Relaxed point defects in BaTi6O13 (P-1)

Each is one defect in a periodic cell, named by the atoms that it adds and removes. Nearby atoms may have rearranged, and its site needn't be the most stable one. Unless it was free, the lattice is the bulk crystal's, which may come from another functional.

Pb in place of one Ti atom (Ba6O78PbTi35), loosely relaxed in r2SCAN:
120
Lattice="-4.865 1.95 9.3231 -6.4696 4.5914 -9.3515 -11.1079 -6.6415 -0.0006" pbc="T T T"
Ba -15.821 -1.631 -8.154
O -13.58 0.209 -8.04
Ti -8.532 2.627 -7.025
Ti -13.033 1.909 -6.808
O -7.786 4.278 -5.991
O -14.059 -1.476 -5.856
O -12.065 0.526 -5.89
O -7.289 1.469 -5.853
O -5.127 3.414 -5.82
O -16.911 -0.453 -5.659
O -9.947 2.388 -5.713
O -9.371 -0.389 -5.606
Ti -17.549 -2.135 -4.702
Pb -15.002 0.033 -4.69
Ti -10.578 0.772 -4.683
Ti -10.869 3.747 -4.673
Ti -14.498 -2.935 -4.648
Ti -7.556 0.01 -4.642
O -15.76 -1.791 -3.722
O -4.017 2.126 -3.656
O -18.451 -0.799 -3.63
O -10.932 -0.764 -3.603
O -11.479 2.143 -3.641
O -16.424 1.14 -3.472
O -8.861 1.11 -3.529
O -14.155 3.022 -3.521
O -6.706 3.053 -3.509
O -9.412 4.006 -3.454
O -13.061 -2.591 -3.424
O -6.201 0.267 -3.38
O -13.515 0.267 -3.287
Ti -11.975 -3.949 -2.612
Ti -8.359 2.652 -2.602
Ti -12.878 1.889 -2.307
Ti -5.446 1.934 -2.325
Ti -20.169 -1.092 -2.214
Ti -5.219 -1.02 -2.201
Ti -12.644 -1.056 -2.148
O -19.538 0.488 -1.403
O -4.583 0.554 -1.385
O -10.771 -4.809 -1.31
O -11.447 -2.288 -1.302
O -12.015 0.528 -1.317
O -14.601 1.794 -1.301
O -7.139 1.811 -1.31
O -7.849 4.339 -1.328
O -15.99 -3.341 -1.209
O -8.519 -3.304 -1.212
Ba -16.732 -0.525 -1.224
Ba -9.23 -0.495 -1.213
O -12.365 3.304 -1.201
O -13.225 -4.14 -1.104
O -6.583 -1.374 -1.066
O -17.076 2.443 -1.098
O -9.604 2.476 -1.105
O -10.425 5.213 -1.053
O -14.044 -1.402 -1.031
Ti -14.494 -3.105 -0.207
Ti -7.035 -3.067 -0.198
Ti -10.878 3.515 -0.197
Ti -11.562 -3.617 0.184
Ti -15.416 2.944 0.17
Ti -7.948 3.023 0.173
O -12.01 -5.314 1.026
O -15.868 1.289 1.035
O -8.384 1.319 1.015
O -12.834 -2.583 1.087
O -5.342 -2.5 1.074
O -9.215 4.048 1.08
O -10.066 -3.376 1.185
O -7.816 -1.845 1.24
Ba -13.194 0.41 1.213
Ba -5.719 0.46 1.187
O -13.927 3.203 1.172
O -6.448 3.239 1.175
O -14.594 -4.44 1.287
O -15.301 -1.914 1.281
O -17.836 -0.661 1.312
O -10.391 -0.594 1.343
O -10.968 2.186 1.296
O -11.683 4.703 1.281
O -2.916 -0.586 1.36
Ti -17.27 0.917 2.172
Ti -9.746 0.97 2.167
Ti -2.282 0.985 2.167
Ti -17.004 -2.032 2.293
Ti -9.534 -1.979 2.28
Ti -14.111 -2.754 2.57
Ti -10.502 3.834 2.584
O -16.239 -0.369 3.336
O -8.77 -0.297 3.343
O -13.058 -4.115 3.425
O -8.239 -2.95 3.429
O -9.401 2.5 3.418
O -15.76 -3.182 3.468
O -13.593 -1.217 3.496
O -6.089 -1.152 3.503
O -18.415 -2.28 3.623
O -10.941 -2.239 3.623
O -11.506 0.655 3.582
O -4.006 0.692 3.601
O -6.727 1.579 3.715
Ti -11.872 -0.879 4.645
Ti -14.904 -0.121 4.619
Ti -7.421 -0.107 4.625
Ti -7.937 2.725 4.622
Ti -11.653 -3.845 4.651
Ti -4.919 1.999 4.675
O -13.09 0.288 5.568
O -5.607 0.329 5.586
O -12.546 -2.498 5.661
O -8.323 1.212 5.711
O -17.342 -3.544 5.793
O -15.19 -1.582 5.821
O -10.433 -0.612 5.875
O -14.687 -4.395 5.958
Ti -9.338 -1.913 6.758
Ti -13.947 -2.728 7.007
O -8.869 -0.287 7.995
Ba -6.638 1.482 8.102

Pb in place of one Ti atom (Ba6O78PbTi35, charge +2), loosely relaxed in r2SCAN:
120
Lattice="-4.865 1.95 9.3231 -6.4696 4.5914 -9.3515 -11.1079 -6.6415 -0.0006" pbc="T T T"
Ba -15.753 -1.567 -8.16
O -13.564 0.21 -8.049
Ti -8.516 2.63 -7.033
Ti -13.091 1.833 -6.765
O -7.726 4.299 -5.984
O -12.006 0.51 -5.938
O -14.73 1.442 -5.875
O -7.291 1.486 -5.851
O -14.082 -1.323 -5.762
O -5.088 3.448 -5.825
O -16.798 -0.423 -5.665
O -9.937 2.403 -5.748
O -9.351 -0.397 -5.611
Ti -10.964 3.72 -4.766
Ti -14.434 -2.835 -4.686
Ti -17.452 -2.151 -4.746
Ti -7.534 0.015 -4.661
Ti -10.573 0.77 -4.705
Ti -14.982 -0.01 -4.639
O -15.676 -1.67 -3.782
O -11.517 2.119 -3.694
O -4.058 2.194 -3.662
O -18.248 -0.744 -3.636
O -10.972 -0.738 -3.635
O -16.285 1.124 -3.58
O -8.87 1.084 -3.527
O -9.455 3.863 -3.502
O -13.041 -2.585 -3.443
O -13.657 0.256 -3.38
O -6.226 0.308 -3.358
O -6.754 3.165 -3.421
Pb -20.118 -0.904 -2.744
Ti -11.992 -3.967 -2.61
Ti -8.408 2.555 -2.562
Ti -12.882 1.942 -2.323
Ti -5.422 1.988 -2.322
Ti -12.682 -1.039 -2.193
Ti -5.228 -0.993 -2.202
O -12.061 0.553 -1.378
O -4.573 0.592 -1.396
O -19.573 0.651 -1.438
O -10.776 -4.76 -1.314
O -11.489 -2.242 -1.299
O -14.593 1.824 -1.329
O -7.13 1.878 -1.263
O -12.251 3.355 -1.264
O -16.005 -3.28 -1.211
O -8.507 -3.176 -1.169
Ba -16.683 -0.454 -1.22
Ba -9.279 -0.538 -1.18
O -13.236 -4.125 -1.106
O -14.059 -1.389 -1.052
O -9.605 2.273 -1.054
O -17.072 2.452 -1.138
O -8.243 4.353 -1.053
O -6.562 -1.335 -1.023
O -9.674 4.852 -0.856
Ti -14.505 -3.082 -0.197
Ti -6.959 -3.049 -0.181
Ti -10.867 3.283 -0.081
Ti -15.391 2.986 0.143
Ti -11.579 -3.581 0.164
Ti -7.968 2.736 0.326
O -11.993 -5.306 1.004
O -15.854 1.289 0.991
O -12.852 -2.567 1.091
O -5.351 -2.526 1.075
O -13.895 3.228 1.138
O -10.07 -3.397 1.175
Ba -13.243 0.344 1.187
Ba -5.636 0.362 1.173
O -8.383 1.152 1.15
O -6.432 3.174 1.179
O -9.2 3.81 1.231
O -11.6 4.668 1.227
O -14.575 -4.436 1.303
O -15.313 -1.908 1.27
O -7.816 -1.867 1.304
O -17.868 -0.647 1.308
O -11.044 2.057 1.316
O -10.412 -0.663 1.39
O -2.876 -0.576 1.367
Ti -17.217 0.914 2.14
Ti -17.038 -2.053 2.248
Ti -2.231 1.013 2.163
Ti -9.488 -2.048 2.276
Ti -9.838 0.848 2.306
Ti -14.124 -2.773 2.585
Ti -10.473 3.843 2.622
O -16.267 -0.369 3.32
O -13.011 -4.11 3.433
O -15.812 -3.164 3.416
O -8.812 -0.371 3.411
O -13.617 -1.228 3.518
O -6.127 -1.17 3.502
O -9.48 2.453 3.492
O -18.457 -2.268 3.592
O -10.933 -2.198 3.616
O -11.507 0.641 3.595
O -4.023 0.701 3.607
O -6.799 1.595 3.698
Ti -11.459 -3.768 4.507
Ti -14.934 -0.103 4.586
Ti -5.074 2.011 4.56
Ti -8.017 2.793 4.65
Ti -11.941 -0.891 4.724
Ti -7.448 -0.066 4.65
O -13.098 0.302 5.589
O -5.603 0.355 5.583
O -12.501 -2.501 5.657
O -8.344 1.235 5.723
O -14.869 -4.076 5.794
O -17.43 -3.521 5.777
O -15.209 -1.493 5.844
O -7.671 -1.518 5.842
O -10.442 -0.595 5.894
Ti -9.335 -1.92 6.708
Ti -13.923 -2.517 7.018
O -8.865 -0.257 8.005
Ba -6.719 1.488 8.119

Pb in place of one Ti atom (Ba6O78PbTi35, charge -2), loosely relaxed in r2SCAN:
120
Lattice="-4.865 1.95 9.3231 -6.4696 4.5914 -9.3515 -11.1079 -6.6415 -0.0006" pbc="T T T"
Ba -15.829 -1.658 -8.168
O -13.605 0.23 -8
Ti -8.555 2.642 -7.006
Ti -13.046 1.948 -6.837
O -7.829 4.225 -5.983
O -13.987 -1.706 -5.95
O -12.132 0.538 -5.867
O -7.315 1.454 -5.856
O -5.143 3.392 -5.84
O -17.082 -0.5 -5.676
O -9.975 2.369 -5.706
O -9.411 -0.386 -5.607
Pb -14.876 0.119 -4.784
Ti -14.515 -2.927 -4.681
Ti -17.494 -2.124 -4.701
Ti -10.615 0.768 -4.685
Ti -10.885 3.749 -4.653
Ti -7.574 -0.017 -4.632
O -15.803 -1.898 -3.749
O -4.018 2.068 -3.655
O -18.461 -0.822 -3.582
O -10.944 -0.77 -3.589
O -11.486 2.138 -3.616
O -8.882 1.102 -3.524
O -14.165 3.007 -3.507
O -6.732 3.016 -3.509
O -13.076 -2.597 -3.39
O -6.206 0.262 -3.398
O -16.569 1.188 -3.426
O -9.422 4.002 -3.438
O -13.436 0.27 -3.116
Ti -12.005 -3.946 -2.603
Ti -8.355 2.641 -2.612
Ti -5.444 1.933 -2.345
Ti -20.158 -1.088 -2.214
Ti -5.186 -1.026 -2.238
Ti -12.857 1.845 -2.249
Ti -12.62 -1.04 -2.088
O -19.539 0.492 -1.401
O -4.586 0.547 -1.392
O -10.778 -4.824 -1.295
O -11.409 -2.311 -1.261
Ba -16.694 -0.539 -1.262
O -14.609 1.787 -1.279
O -7.141 1.802 -1.311
O -7.84 4.342 -1.32
O -15.976 -3.356 -1.208
O -8.53 -3.306 -1.221
Ba -9.226 -0.477 -1.212
O -11.95 0.529 -1.201
O -12.372 3.325 -1.166
O -13.22 -4.151 -1.077
O -6.584 -1.383 -1.133
O -17.08 2.443 -1.071
O -9.603 2.485 -1.096
O -14.031 -1.412 -0.982
O -10.421 5.228 -1.043
Ti -14.496 -3.12 -0.174
Ti -7.047 -3.025 -0.225
Ti -10.879 3.529 -0.202
Ti -11.542 -3.619 0.187
Ti -15.428 2.946 0.179
Ti -7.953 3.04 0.168
O -12.003 -5.331 1.048
O -5.348 -2.461 1.042
O -8.38 1.331 1.004
O -12.82 -2.6 1.112
O -7.832 -1.797 1.127
O -15.875 1.308 1.059
O -9.209 4.056 1.085
O -10.054 -3.393 1.213
O -17.777 -0.678 1.235
Ba -13.206 0.422 1.246
Ba -5.702 0.479 1.177
O -13.941 3.21 1.173
O -6.439 3.227 1.165
O -14.591 -4.451 1.303
O -15.295 -1.934 1.286
O -10.41 -0.551 1.311
O -10.988 2.216 1.3
O -11.695 4.719 1.28
O -2.935 -0.577 1.372
Ti -9.538 -1.94 2.246
Ti -17.306 0.896 2.163
Ti -9.747 0.989 2.15
Ti -2.251 0.976 2.212
Ti -16.998 -2.042 2.288
Ti -14.088 -2.774 2.593
Ti -10.55 3.812 2.577
O -16.232 -0.376 3.327
O -8.797 -0.199 3.331
O -8.203 -2.618 3.374
O -9.418 2.507 3.414
O -13.096 -4.118 3.459
O -15.765 -3.189 3.475
O -13.613 -1.207 3.492
O -6.049 -1.115 3.485
O -18.388 -2.36 3.616
O -10.961 -2.223 3.601
O -11.539 0.651 3.576
O -4.005 0.692 3.628
O -6.708 1.559 3.727
Ti -11.878 -0.915 4.634
Ti -14.918 -0.126 4.626
Ti -7.435 -0.146 4.63
Ti -7.945 2.724 4.603
Ti -11.613 -3.89 4.709
Ti -4.937 1.999 4.673
O -12.617 -2.473 5.637
O -13.115 0.297 5.565
O -5.621 0.311 5.605
O -8.317 1.182 5.711
O -17.343 -3.557 5.816
O -15.218 -1.585 5.826
O -10.439 -0.623 5.862
O -14.697 -4.405 5.973
Ti -9.364 -1.942 6.767
Ti -13.962 -2.731 6.991
O -8.873 -0.284 7.986
Ba -6.642 1.476 8.114

Pb in place of one Ti atom (Ba6O78PbTi35, charge -1, atomic moments summing to 0.9 μB), loosely relaxed in r2SCAN:
120
Lattice="-4.865 1.95 9.3231 -6.4696 4.5914 -9.3515 -11.1079 -6.6415 -0.0006" pbc="T T T"
Ba -15.822 -1.641 -8.159
O -13.589 0.219 -8.032
Ti -8.535 2.632 -7.019
Ti -13.035 1.93 -6.826
O -7.803 4.254 -5.987
O -14.025 -1.575 -5.899
O -12.095 0.532 -5.881
O -7.297 1.462 -5.856
O -5.133 3.406 -5.83
O -16.99 -0.476 -5.667
O -9.958 2.38 -5.711
O -9.388 -0.385 -5.607
Ti -14.511 -2.919 -4.653
Ti -17.532 -2.126 -4.704
Pb -14.936 0.076 -4.721
Ti -10.597 0.77 -4.685
Ti -10.872 3.746 -4.666
Ti -7.562 0.001 -4.639
O -15.78 -1.844 -3.733
O -4.015 2.099 -3.657
O -18.456 -0.808 -3.609
O -10.93 -0.766 -3.594
O -11.476 2.144 -3.629
O -8.868 1.107 -3.529
O -16.497 1.167 -3.451
O -14.157 3.013 -3.521
O -6.717 3.038 -3.509
O -13.067 -2.589 -3.405
O -6.202 0.266 -3.39
O -9.415 4.005 -3.449
O -13.449 0.273 -3.208
Ti -11.986 -3.945 -2.608
Ti -8.356 2.648 -2.609
Ti -12.865 1.87 -2.277
Ti -5.443 1.935 -2.338
Ti -20.162 -1.091 -2.215
Ti -5.201 -1.024 -2.218
Ti -12.623 -1.044 -2.116
O -19.536 0.49 -1.405
O -4.584 0.553 -1.391
O -10.774 -4.816 -1.306
O -11.425 -2.298 -1.284
O -11.978 0.532 -1.253
O -14.602 1.79 -1.294
O -7.138 1.808 -1.311
O -7.843 4.341 -1.324
O -15.981 -3.345 -1.211
O -8.522 -3.304 -1.22
Ba -16.718 -0.53 -1.235
Ba -9.219 -0.488 -1.211
O -12.364 3.319 -1.184
O -13.222 -4.143 -1.093
O -6.579 -1.377 -1.098
O -17.075 2.444 -1.089
O -9.6 2.482 -1.101
O -14.036 -1.402 -1.012
O -10.42 5.222 -1.048
Ti -14.493 -3.105 -0.196
Ti -7.038 -3.051 -0.211
Ti -10.876 3.523 -0.199
Ti -11.555 -3.62 0.185
Ti -15.42 2.942 0.173
Ti -7.947 3.028 0.17
O -12.007 -5.322 1.036
O -15.87 1.296 1.042
O -8.38 1.325 1.011
O -12.825 -2.59 1.096
O -5.341 -2.484 1.054
O -9.21 4.051 1.084
O -10.059 -3.386 1.191
O -7.816 -1.818 1.185
Ba -13.197 0.415 1.231
Ba -5.711 0.472 1.179
O -13.931 3.205 1.172
O -6.442 3.235 1.169
O -14.59 -4.445 1.291
O -15.296 -1.923 1.281
O -17.813 -0.669 1.282
O -10.395 -0.575 1.327
O -10.971 2.198 1.298
O -11.686 4.709 1.28
O -2.921 -0.584 1.363
Ti -17.288 0.908 2.168
Ti -9.746 0.976 2.159
Ti -2.274 0.983 2.184
Ti -17.005 -2.038 2.296
Ti -9.532 -1.968 2.261
Ti -14.101 -2.761 2.579
Ti -10.514 3.826 2.584
O -16.236 -0.369 3.33
O -8.777 -0.265 3.334
O -13.075 -4.116 3.437
O -8.225 -2.815 3.391
O -9.406 2.502 3.416
O -15.761 -3.185 3.47
O -13.601 -1.21 3.493
O -6.073 -1.137 3.493
O -18.403 -2.311 3.618
O -10.951 -2.234 3.609
O -11.516 0.653 3.578
O -4.004 0.691 3.609
O -6.718 1.571 3.718
Ti -11.875 -0.895 4.64
Ti -14.907 -0.122 4.62
Ti -7.426 -0.118 4.628
Ti -7.934 2.732 4.611
Ti -11.63 -3.865 4.666
Ti -4.923 1.998 4.675
O -12.581 -2.485 5.647
O -13.099 0.291 5.563
O -5.61 0.324 5.592
O -8.317 1.203 5.707
O -17.34 -3.547 5.799
O -15.202 -1.582 5.821
O -10.434 -0.616 5.866
O -14.69 -4.401 5.963
Ti -9.347 -1.924 6.757
Ti -13.949 -2.728 6.994
O -8.868 -0.286 7.987
Ba -6.64 1.48 8.104

Pb in place of one Ti atom (Ba6O78PbTi35, charge +1, atomic moments summing to 0.9 μB), loosely relaxed in r2SCAN:
120
Lattice="-4.865 1.95 9.3231 -6.4696 4.5914 -9.3515 -11.1079 -6.6415 -0.0006" pbc="T T T"
Ba -15.762 -1.574 -8.162
O -13.568 0.211 -8.056
Ti -8.519 2.624 -7.027
Ti -13.082 1.839 -6.769
O -7.728 4.296 -5.974
O -12.009 0.505 -5.949
O -14.721 1.444 -5.878
O -14.077 -1.327 -5.767
O -7.298 1.486 -5.85
O -9.958 2.389 -5.785
O -5.085 3.45 -5.82
O -16.781 -0.417 -5.688
O -9.352 -0.396 -5.622
Ti -10.947 3.725 -4.762
Ti -14.433 -2.842 -4.685
Ti -17.452 -2.14 -4.726
Ti -7.537 0.01 -4.663
Ti -10.57 0.77 -4.709
Ti -14.977 -0.013 -4.647
O -15.668 -1.668 -3.785
O -11.554 2.099 -3.719
O -4.065 2.194 -3.663
O -18.205 -0.734 -3.642
O -10.989 -0.729 -3.646
O -16.271 1.13 -3.589
O -8.873 1.055 -3.522
O -9.482 3.714 -3.535
O -13.047 -2.595 -3.435
O -13.661 0.251 -3.379
O -6.224 0.307 -3.357
O -6.749 3.16 -3.409
Pb -20.196 -0.896 -2.795
Ti -11.968 -3.972 -2.613
Ti -8.413 2.542 -2.563
Ti -12.881 1.944 -2.333
Ti -5.425 1.985 -2.315
Ti -12.682 -1.043 -2.198
Ti -5.231 -0.993 -2.204
O -12.068 0.551 -1.381
O -4.557 0.586 -1.396
O -19.561 0.716 -1.389
O -10.776 -4.749 -1.296
O -11.498 -2.236 -1.288
O -14.596 1.821 -1.332
O -12.241 3.35 -1.271
O -16.001 -3.28 -1.212
O -8.512 -3.127 -1.184
Ba -16.717 -0.459 -1.239
Ba -9.292 -0.549 -1.186
O -7.112 1.853 -1.245
O -13.232 -4.122 -1.103
O -14.067 -1.382 -1.055
O -17.07 2.458 -1.144
O -6.552 -1.329 -1.016
O -9.601 2.246 -1.041
O -8.245 4.317 -1.035
O -9.654 4.813 -0.805
Ti -14.501 -3.078 -0.201
Ti -6.98 -3.054 -0.19
Ti -10.854 3.29 -0.088
Ti -15.395 2.986 0.139
Ti -11.58 -3.58 0.169
Ti -7.96 2.732 0.324
O -11.996 -5.302 1.017
O -15.858 1.285 0.983
O -12.858 -2.562 1.094
O -5.349 -2.525 1.072
O -13.893 3.232 1.123
O -10.069 -3.394 1.177
Ba -13.233 0.344 1.194
Ba -5.633 0.367 1.179
O -8.38 1.144 1.158
O -6.422 3.169 1.173
O -11.592 4.667 1.229
O -14.572 -4.437 1.307
O -15.314 -1.901 1.262
O -7.813 -1.865 1.302
O -17.874 -0.643 1.298
O -11.045 2.055 1.315
O -9.182 3.781 1.274
O -10.412 -0.663 1.393
O -2.874 -0.572 1.368
Ti -17.221 0.913 2.139
Ti -17.043 -2.055 2.24
Ti -2.231 1.011 2.178
Ti -9.487 -2.043 2.28
Ti -9.845 0.859 2.305
Ti -14.132 -2.778 2.587
Ti -10.47 3.849 2.624
O -16.272 -0.369 3.309
O -13.006 -4.103 3.436
O -15.828 -3.161 3.388
O -8.811 -0.37 3.413
O -13.621 -1.235 3.52
O -6.128 -1.163 3.497
O -9.499 2.444 3.513
O -18.46 -2.271 3.589
O -10.922 -2.197 3.618
O -11.51 0.636 3.594
O -3.996 0.712 3.629
O -6.801 1.6 3.704
Ti -11.447 -3.787 4.511
Ti -14.936 -0.103 4.584
Ti -7.442 -0.058 4.639
Ti -5.058 2.039 4.591
Ti -8.023 2.785 4.649
Ti -11.94 -0.903 4.722
O -13.097 0.3 5.579
O -5.587 0.366 5.585
O -12.485 -2.5 5.66
O -8.344 1.23 5.73
O -14.906 -3.923 5.756
O -7.669 -1.506 5.843
O -6.352 3.125 5.785
O -15.222 -1.427 5.865
O -10.442 -0.593 5.895
Ti -9.331 -1.918 6.704
Ti -13.898 -2.543 7.041
O -8.857 -0.254 8.005
Ba -6.695 1.491 8.116
